Relaxed structures from a DFT study of Na on Mg's site next to a vacancy of O in MgO (Fm-3m)

They can include metastable forms and reference structures, such as a clean host or a free molecule. Learned potentials proposed many of the starting structures, and made any amorphous part.

A periodic cell (Mg79NaO79, charge -1), relaxed in DD-r2SCAN (33.3% exact exchange):
159
Lattice="4.1658 8.3316 -8.3316 8.3316 8.3316 4.1658 8.3316 -8.3316 4.1658" pbc="T T T"
Mg 4.166 6.266 -6.266
Mg 8.325 6.251 -6.25
Mg 8.325 10.413 -6.25
O 8.33 4.163 -6.246
O 6.249 6.234 -6.233
Mg 6.23 8.332 -6.232
O 8.344 8.332 -6.225
O 8.319 2.093 -4.165
Mg 10.433 2.064 -4.165
O 12.496 2.201 -4.165
Mg 4.163 4.167 -4.165
O 6.247 4.163 -4.16
Mg 8.331 4.163 -4.165
O 10.401 4.18 -4.165
Mg 12.493 4.185 -4.165
Mg 6.242 6.247 -4.161
O 8.328 6.248 -4.161
Mg 10.408 6.249 -4.166
O 12.495 6.256 -4.165
Mg 8.329 8.332 -4.16
O 10.415 8.332 -4.16
Mg 12.495 8.332 -4.165
O 8.328 10.415 -4.161
Mg 10.408 10.414 -4.166
O 12.495 10.407 -4.165
O 10.401 12.483 -4.165
Mg 12.493 12.478 -4.165
O 12.496 14.462 -4.165
O 4.163 6.238 -4.15
O 6.257 8.332 -4.146
Mg 6.245 0 -2.079
O 8.317 0 -2.072
Mg 10.433 0 -2.102
O 2.083 2.098 -2.096
Mg 4.159 2.08 -2.077
O 6.246 2.084 -2.081
Mg 8.333 2.079 -2.087
O 10.411 2.085 -2.08
Mg 12.498 2.066 -2.1
O 14.58 2.098 -2.067
O 4.165 4.167 -2.081
Mg 6.247 4.164 -2.08
O 8.33 4.163 -2.082
Mg 10.417 4.161 -2.086
O 12.496 4.181 -2.07
Mg 14.576 4.17 -2.08
O 16.662 4.169 -2.081
O 6.247 6.246 -2.081
Mg 8.33 6.243 -2.083
O 10.414 6.25 -2.084
Mg 12.496 6.249 -2.079
O 14.578 6.252 -2.082
Mg 16.666 6.253 -2.077
O 8.333 8.332 -2.084
Mg 10.416 8.332 -2.083
O 12.499 8.332 -2.085
Mg 14.581 8.332 -2.084
Mg 8.33 10.42 -2.083
O 10.414 10.414 -2.084
Mg 12.496 10.414 -2.079
O 14.578 10.411 -2.082
Mg 16.666 10.41 -2.077
Mg 10.417 12.502 -2.086
O 12.496 12.482 -2.07
Mg 14.576 12.493 -2.08
O 12.495 0 -1.965
O 10.413 -4.161 -0.002
Mg 6.246 -2.084 0.001
O 8.328 -2.081 -0.001
Mg 10.416 -2.078 -0.003
Na 0.026 0 0.001
Mg 4.14 0 0.003
O 6.24 0 0.004
Mg 8.329 0 -0.003
O 10.399 0 0.014
Mg 12.492 0 0.019
Mg 2.065 2.1 0.001
O 4.178 2.104 0.002
Mg 6.246 2.084 0.001
O 8.328 2.081 -0.001
Mg 10.416 2.078 -0.003
O 12.495 2.094 0.016
Mg 14.574 2.085 0.005
Mg 4.167 4.171 0.003
O 6.249 4.169 0.001
Mg 8.331 4.166 0.001
O 10.413 4.162 -0.002
Mg 12.494 4.164 0.001
O 14.578 4.169 0.005
Mg 16.663 4.169 0
O 8.331 6.237 -0.014
Mg 10.409 6.246 -0.002
O 12.497 6.249 0.001
Mg 14.578 6.247 0.003
O 16.65 6.239 0.001
Mg 6.254 6.253 0.004
Mg 18.765 6.268 0.001
Mg 8.329 8.332 -0.017
O 10.426 8.332 -0.017
Mg 12.498 8.332 0
O 14.578 8.332 -0.003
Mg 16.651 8.332 0.001
O 18.641 8.332 0
Mg 10.409 10.417 -0.002
O 12.497 10.415 0.001
Mg 14.578 10.416 0.003
O 8.33 8.332 1.967
Mg 6.251 -4.168 2.087
Mg 10.409 -4.161 2.082
O 8.33 -4.149 2.072
O 6.247 -2.081 2.085
Mg 8.329 -2.081 2.08
O 10.412 -2.079 2.085
Mg 12.496 -2.086 2.086
Mg 6.244 0 2.084
O 8.325 0 2.086
Mg 10.409 0 2.084
O 12.493 0 2.088
Mg 14.578 0 2.086
O 6.247 2.081 2.085
Mg 8.329 2.081 2.08
O 10.412 2.08 2.085
Mg 12.496 2.086 2.086
O 14.579 2.085 2.085
O 8.33 4.15 2.072
Mg 6.251 4.168 2.088
Mg 10.409 4.161 2.082
O 12.496 4.165 2.085
Mg 14.579 4.168 2.086
O 16.661 4.169 2.083
O 6.247 6.247 2.081
O 10.415 6.234 2.07
O 14.578 6.248 2.085
O 18.743 6.247 2.086
Mg 8.333 6.266 2.102
Mg 12.491 6.252 2.089
Mg 16.664 6.253 2.079
Mg 10.397 8.332 2.069
O 12.51 8.332 2.065
O 10.425 -4.146 4.167
Mg 10.417 -2.08 4.167
O 12.498 -2.081 4.166
O 10.411 0 4.164
Mg 12.501 0 4.169
O 14.569 0 4.153
Mg 10.417 2.08 4.167
O 12.498 2.081 4.166
Mg 14.585 2.079 4.17
O 16.663 2.095 4.152
O 10.425 4.146 4.167
Mg 12.499 4.161 4.169
O 14.58 4.163 4.167
Mg 16.662 4.166 4.167
Mg 10.397 6.232 4.167
O 12.51 6.228 4.168
O 12.485 0 6.237
O 14.578 2.085 6.247
Mg 14.6 0 6.269
Mg 16.665 2.066 6.267

A periodic cell (Mg79NaO79, charge +1), relaxed in r2SCAN:
159
Lattice="4.2038 8.4076 -8.4076 8.4076 8.4076 4.2038 8.4076 -8.4076 4.2038" pbc="T T T"
O 6.304 6.353 -6.353
Mg 4.204 6.317 -6.318
Mg 8.398 6.305 -6.307
Mg 8.398 10.511 -6.307
Mg 6.281 8.408 -6.089
O 8.393 2.113 -4.201
Mg 10.521 2.085 -4.204
O 2.107 4.199 -4.199
Mg 4.202 4.203 -4.202
O 6.302 4.207 -4.204
Mg 8.409 4.198 -4.203
O 10.501 4.212 -4.209
Mg 12.59 4.244 -4.205
O 4.214 6.296 -4.192
Mg 6.299 6.287 -4.167
O 8.393 6.312 -4.213
Mg 10.501 6.305 -4.209
Mg 8.414 8.408 -4.173
O 10.493 8.408 -4.218
O 8.393 10.503 -4.213
Mg 10.501 10.511 -4.209
O 10.501 12.603 -4.209
Mg 12.59 12.572 -4.205
O 6.319 8.408 -4.136
Mg 6.333 0 -2.111
O 8.402 0 -2.093
Mg 10.526 0 -2.122
O 2.1 2.055 -2.051
Mg 4.194 2.101 -2.096
O 6.291 2.093 -2.089
Mg 8.417 2.099 -2.107
O 10.522 2.102 -2.105
Mg 12.611 2.092 -2.114
O 14.711 2.056 -2.149
O 4.195 4.194 -2.089
Mg 6.305 4.198 -2.095
O 8.406 4.199 -2.102
Mg 10.513 4.198 -2.11
O 12.619 4.217 -2.093
Mg 14.708 4.242 -2.084
O 6.307 6.296 -2.089
Mg 8.406 6.297 -2.101
O 10.507 6.302 -2.114
Mg 12.609 6.312 -2.105
O 14.708 6.317 -2.093
Mg 16.818 6.317 -2.092
O 8.41 8.408 -2.101
Mg 10.511 8.408 -2.121
O 12.612 8.408 -2.111
Mg 14.716 8.408 -2.103
O 16.805 8.408 -2.106
Mg 8.406 10.519 -2.101
O 10.507 10.513 -2.114
Mg 12.609 10.504 -2.105
O 14.708 10.499 -2.093
Mg 16.818 10.498 -2.092
Mg 10.513 12.617 -2.11
O 12.619 12.599 -2.093
Mg 14.708 12.573 -2.084
O 12.661 0 -2.003
O 10.526 8.408 -0.064
Mg 6.335 -2.116 0.001
O 8.415 -2.103 -0.004
Mg 10.518 -2.096 -0.006
Mg 4.386 0 0.003
O 6.343 0 0.003
Mg 8.431 0 -0.006
O 10.511 0 0.002
Mg 12.593 0 0.038
O 4.144 2.053 0.003
Mg 6.335 2.117 0.001
O 8.415 2.104 -0.003
Mg 10.518 2.096 -0.006
O 12.622 2.112 0.011
Mg 14.707 2.121 0.036
Mg 2.078 2.321 0.002
Mg 4.218 4.24 0.005
O 6.297 4.194 0.005
Mg 8.411 4.203 0
O 10.514 4.21 0.005
Mg 12.609 4.205 0.002
O 14.709 4.201 0
Mg 16.817 4.21 0.001
Mg 6.314 6.31 0.01
O 8.418 6.295 -0.005
Mg 10.505 6.288 -0.033
O 12.6 6.316 0.012
Mg 14.711 6.308 0.007
O 16.8 6.295 0.003
Mg 18.929 6.323 0
Mg 8.391 8.408 -0.031
Mg 12.623 8.408 -0.029
O 14.697 8.408 0.015
Mg 16.806 8.408 0
O 18.815 8.408 0
Na 20.989 8.408 0.001
Mg 10.505 10.527 -0.033
O 12.6 10.5 0.012
Mg 14.711 10.508 0.007
Mg 10.487 8.408 1.889
O 8.457 8.408 2.007
Mg 6.308 -4.205 2.107
O 8.415 -4.19 2.094
Mg 10.506 -4.167 2.087
O 6.292 -2.09 2.091
Mg 8.413 -2.095 2.097
O 10.514 -2.092 2.098
Mg 12.613 -2.099 2.112
O 4.142 0 2.054
Mg 6.331 0 2.115
O 8.409 0 2.101
Mg 10.511 0 2.104
O 12.612 0 2.113
Mg 14.711 0 2.126
O 6.292 2.091 2.091
Mg 8.413 2.096 2.097
O 10.514 2.093 2.098
Mg 12.613 2.1 2.112
O 14.715 2.112 2.115
Mg 6.308 4.206 2.107
O 8.415 4.191 2.094
Mg 10.506 4.167 2.087
O 12.603 4.215 2.115
Mg 14.713 4.21 2.108
O 16.814 4.209 2.102
O 6.314 6.305 2.107
Mg 8.406 6.316 2.117
Mg 12.602 6.308 2.108
O 14.698 6.315 2.115
Mg 16.824 6.31 2.097
O 18.929 6.306 2.099
O 10.508 6.353 2.153
O 12.551 8.408 2.157
O 8.455 -6.204 4.205
O 10.524 -4.134 4.206
O 8.4 -2.089 4.199
Mg 10.513 -2.076 4.206
O 12.62 -2.094 4.21
Mg 8.409 0 4.202
O 10.509 0 4.203
Mg 12.619 0 4.213
O 14.716 0 4.207
O 8.4 2.09 4.199
Mg 10.513 2.076 4.206
O 12.62 2.095 4.21
Mg 14.721 2.098 4.214
O 16.826 2.113 4.199
O 10.524 4.134 4.206
Mg 12.625 4.169 4.209
O 14.705 4.215 4.209
Mg 16.819 4.205 4.204
Mg 10.486 6.087 4.206
O 8.455 6.205 4.205
O 12.551 6.356 4.207
O 12.601 -4.21 6.3
Mg 14.727 0 6.327
O 14.722 2.103 6.311
Mg 16.814 2.092 6.321
O 12.601 4.211 6.3

A periodic cell (Mg79NaO79, net moment 1 μB), relaxed in r2SCAN:
159
Lattice="4.2038 8.4076 -8.4076 8.4076 8.4076 4.2038 8.4076 -8.4076 4.2038" pbc="T T T"
Mg 4.204 6.32 -6.32
O 6.307 6.319 -6.32
Mg 8.402 6.304 -6.306
Mg 8.402 10.511 -6.306
Mg 6.286 8.408 -6.189
O 8.395 2.112 -4.203
Mg 10.528 2.082 -4.204
O 2.104 4.203 -4.202
Mg 4.202 4.205 -4.203
O 6.304 4.205 -4.202
Mg 8.41 4.199 -4.203
O 10.5 4.215 -4.206
Mg 12.6 4.232 -4.204
O 4.208 6.295 -4.191
Mg 6.3 6.296 -4.186
O 8.4 6.308 -4.206
Mg 10.503 6.305 -4.206
O 6.318 8.408 -4.167
Mg 8.41 8.408 -4.188
O 10.503 8.408 -4.208
O 8.4 10.507 -4.206
Mg 10.503 10.51 -4.206
O 10.5 12.601 -4.206
Mg 12.6 12.584 -4.204
Mg 6.314 0 -2.105
O 8.397 0 -2.092
Mg 10.529 0 -2.122
O 2.103 2.088 -2.085
Mg 4.198 2.102 -2.099
O 6.297 2.099 -2.096
Mg 8.413 2.097 -2.107
O 10.515 2.102 -2.102
Mg 12.612 2.088 -2.116
O 14.714 2.088 -2.116
O 4.2 4.199 -2.096
Mg 6.306 4.201 -2.099
O 8.407 4.2 -2.102
Mg 10.513 4.199 -2.107
O 12.615 4.218 -2.091
Mg 14.709 4.223 -2.092
O 6.306 6.3 -2.096
Mg 8.407 6.299 -2.102
O 10.509 6.305 -2.108
Mg 12.61 6.309 -2.101
O 14.711 6.312 -2.098
Mg 16.82 6.314 -2.095
O 8.41 8.408 -2.103
Mg 10.511 8.408 -2.11
O 12.613 8.408 -2.107
Mg 14.716 8.408 -2.103
Mg 8.407 10.517 -2.102
O 10.509 10.51 -2.108
Mg 12.61 10.507 -2.101
O 14.711 10.504 -2.098
Mg 16.82 10.502 -2.095
Mg 10.513 12.617 -2.107
O 12.615 12.598 -2.091
Mg 14.709 12.593 -2.092
O 12.637 0 -1.993
Mg 6.315 -2.109 0.001
O 8.408 -2.101 -0.003
Mg 10.515 -2.096 -0.005
Na 0.015 0 0.001
Mg 4.278 0 0.002
O 6.31 0 0.003
Mg 8.416 0 -0.005
O 10.503 0 0.008
Mg 12.6 0 0.027
O 4.182 2.089 0.002
Mg 6.315 2.109 0.001
O 8.408 2.101 -0.003
Mg 10.515 2.097 -0.005
O 12.616 2.113 0.013
Mg 14.708 2.112 0.017
Mg 2.082 2.22 0.001
Mg 4.212 4.222 0.004
O 6.301 4.199 0.002
Mg 8.409 4.203 0
O 10.511 4.205 0.001
Mg 12.61 4.203 0.001
O 14.711 4.203 0.002
Mg 16.818 4.209 0.001
Mg 6.312 6.31 0.006
O 8.413 6.294 -0.01
Mg 10.505 6.296 -0.016
O 12.607 6.31 0.006
Mg 14.712 6.306 0.004
O 16.803 6.296 0.001
Mg 18.936 6.325 0
Mg 8.399 8.408 -0.024
O 10.524 8.408 -0.034
Mg 12.618 8.408 -0.013
O 14.704 8.408 0.006
Mg 16.807 8.408 0
O 18.818 8.408 0
Mg 10.505 10.52 -0.016
O 12.607 10.505 0.006
Mg 14.712 10.51 0.004
O 8.433 8.408 1.995
Mg 10.49 8.408 1.988
Mg 6.309 -4.206 2.107
O 8.411 -4.189 2.092
Mg 10.505 -4.185 2.094
O 6.299 -2.096 2.098
Mg 8.409 -2.098 2.097
O 10.51 -2.096 2.101
Mg 12.612 -2.102 2.107
O 4.181 0 2.091
Mg 6.313 0 2.108
O 8.404 0 2.102
Mg 10.508 0 2.103
O 12.611 0 2.109
Mg 14.712 0 2.113
O 6.299 2.096 2.098
Mg 8.409 2.098 2.097
O 10.51 2.097 2.101
Mg 12.612 2.103 2.107
O 14.714 2.107 2.108
Mg 6.309 4.206 2.107
O 8.411 4.189 2.092
Mg 10.505 4.186 2.094
O 12.608 4.209 2.108
Mg 14.713 4.207 2.105
O 16.814 4.208 2.102
O 6.31 6.304 2.103
Mg 8.408 6.319 2.118
O 10.511 6.32 2.118
Mg 12.605 6.306 2.105
O 14.705 6.309 2.108
Mg 16.82 6.311 2.097
O 18.923 6.306 2.101
O 12.589 8.408 2.118
O 8.432 -6.196 4.204
O 10.523 -4.166 4.205
O 8.404 -2.093 4.202
Mg 10.513 -2.089 4.205
O 12.617 -2.098 4.207
Mg 8.408 0 4.203
O 10.508 0 4.202
Mg 12.618 0 4.21
O 14.71 0 4.198
O 8.404 2.093 4.202
Mg 10.513 2.09 4.205
O 12.617 2.098 4.207
Mg 14.72 2.098 4.21
O 16.82 2.114 4.194
O 10.523 4.166 4.205
Mg 12.619 4.186 4.207
O 14.709 4.208 4.206
Mg 16.816 4.205 4.204
O 8.432 6.196 4.204
Mg 10.49 6.187 4.205
O 12.589 6.319 4.206
O 12.607 -4.205 6.304
O 12.601 0 6.298
Mg 14.733 0 6.326
O 14.718 2.103 6.307
Mg 16.815 2.089 6.322
O 12.607 4.205 6.304

A periodic cell (Mg79NaO79, charge -1), relaxed in r2SCAN:
159
Lattice="4.2038 8.4076 -8.4076 8.4076 8.4076 4.2038 8.4076 -8.4076 4.2038" pbc="T T T"
O 8.406 4.201 -6.304
Mg 4.205 6.324 -6.323
O 6.306 6.291 -6.29
Mg 8.4 6.308 -6.307
Mg 6.287 8.408 -6.287
O 8.419 8.408 -6.282
Mg 8.401 10.508 -6.307
O 8.394 2.112 -4.203
Mg 10.529 2.083 -4.203
O 12.61 2.221 -4.203
Mg 4.201 4.206 -4.203
O 6.304 4.201 -4.198
Mg 8.407 4.201 -4.203
O 10.496 4.218 -4.203
Mg 12.607 4.223 -4.203
O 4.201 6.294 -4.187
Mg 6.299 6.304 -4.199
O 8.404 6.305 -4.199
Mg 10.503 6.306 -4.204
O 12.609 6.313 -4.203
O 6.314 8.408 -4.183
Mg 8.405 8.408 -4.198
O 10.51 8.408 -4.198
Mg 12.609 8.408 -4.203
O 8.404 10.51 -4.199
Mg 10.503 10.509 -4.204
O 12.609 10.502 -4.203
O 10.496 12.597 -4.203
Mg 12.607 12.592 -4.203
O 12.61 14.594 -4.203
Mg 6.302 0 -2.098
O 8.393 0 -2.09
Mg 10.528 0 -2.121
O 2.102 2.117 -2.115
Mg 4.197 2.099 -2.096
O 6.303 2.103 -2.1
Mg 8.409 2.098 -2.106
O 10.507 2.103 -2.1
Mg 12.612 2.084 -2.119
O 14.713 2.117 -2.086
O 4.203 4.205 -2.1
Mg 6.304 4.202 -2.099
O 8.406 4.2 -2.101
Mg 10.512 4.199 -2.105
O 12.61 4.22 -2.089
Mg 14.709 4.209 -2.099
O 16.814 4.207 -2.1
O 6.304 6.303 -2.1
Mg 8.406 6.3 -2.102
O 10.509 6.307 -2.103
Mg 12.61 6.306 -2.098
O 14.711 6.31 -2.101
Mg 16.818 6.31 -2.096
O 8.409 8.408 -2.103
Mg 10.511 8.408 -2.102
O 12.614 8.408 -2.104
Mg 14.714 8.408 -2.103
Mg 8.406 10.516 -2.102
O 10.509 10.509 -2.103
Mg 12.61 10.509 -2.098
O 14.711 10.506 -2.101
Mg 16.818 10.505 -2.096
Mg 10.512 12.616 -2.105
O 12.61 12.596 -2.089
Mg 14.709 12.606 -2.099
O 12.609 0 -1.983
O 10.508 -4.199 -0.002
Mg 6.303 -2.102 0.001
O 8.404 -2.1 -0.001
Mg 10.511 -2.097 -0.003
Na 0.028 0 0.001
Mg 4.176 0 0.003
O 6.297 0 0.004
Mg 8.405 0 -0.003
O 10.493 0 0.014
Mg 12.606 0 0.019
Mg 2.084 2.12 0.002
O 4.216 2.123 0.003
Mg 6.303 2.103 0.001
O 8.404 2.1 -0.001
Mg 10.511 2.097 -0.003
O 12.609 2.114 0.016
Mg 14.707 2.104 0.005
Mg 4.205 4.209 0.003
O 6.306 4.207 0.001
Mg 8.407 4.204 0.001
O 10.508 4.199 -0.002
Mg 12.608 4.202 0.001
O 14.711 4.207 0.005
Mg 16.815 4.207 0
Mg 6.311 6.31 0.004
O 8.407 6.293 -0.014
Mg 10.504 6.303 -0.003
O 12.611 6.306 0.001
Mg 14.711 6.304 0.003
O 16.802 6.296 0.001
Mg 18.936 6.325 0.001
Mg 8.405 8.408 -0.017
O 10.522 8.408 -0.017
Mg 12.612 8.408 -0.001
O 14.711 8.408 -0.002
Mg 16.804 8.408 0.001
O 18.811 8.408 0
Mg 10.504 10.513 -0.003
O 12.611 10.509 0.001
Mg 14.711 10.511 0.003
O 8.407 8.408 1.984
Mg 6.308 -4.206 2.106
O 8.406 -4.187 2.091
Mg 10.504 -4.199 2.101
O 6.304 -2.1 2.104
Mg 8.405 -2.1 2.098
O 10.507 -2.098 2.104
Mg 12.61 -2.105 2.105
Mg 6.3 0 2.103
O 8.401 0 2.105
Mg 10.504 0 2.102
O 12.607 0 2.107
Mg 14.711 0 2.105
O 6.304 2.1 2.104
Mg 8.405 2.1 2.098
O 10.507 2.098 2.104
Mg 12.61 2.105 2.105
O 14.712 2.105 2.104
Mg 6.308 4.206 2.107
O 8.406 4.187 2.091
Mg 10.504 4.199 2.101
O 12.61 4.203 2.104
Mg 14.711 4.206 2.105
O 16.813 4.207 2.102
O 6.304 6.304 2.1
Mg 8.409 6.323 2.121
O 10.51 6.291 2.089
Mg 12.604 6.309 2.108
O 14.711 6.305 2.104
Mg 16.816 6.31 2.098
O 18.914 6.305 2.104
Mg 10.492 8.408 2.087
O 12.624 8.408 2.084
O 10.52 -4.183 4.205
Mg 10.512 -2.099 4.205
O 12.613 -2.1 4.204
O 10.506 0 4.202
Mg 12.615 0 4.207
O 14.702 0 4.19
Mg 10.512 2.099 4.205
O 12.612 2.1 4.204
Mg 14.718 2.098 4.208
O 16.815 2.115 4.19
O 10.52 4.184 4.205
Mg 12.613 4.199 4.207
O 14.713 4.201 4.205
Mg 16.814 4.204 4.205
Mg 10.492 6.288 4.205
O 12.624 6.285 4.206
O 12.599 0 6.294
Mg 14.734 0 6.326
O 14.712 2.104 6.304
Mg 16.817 2.085 6.325
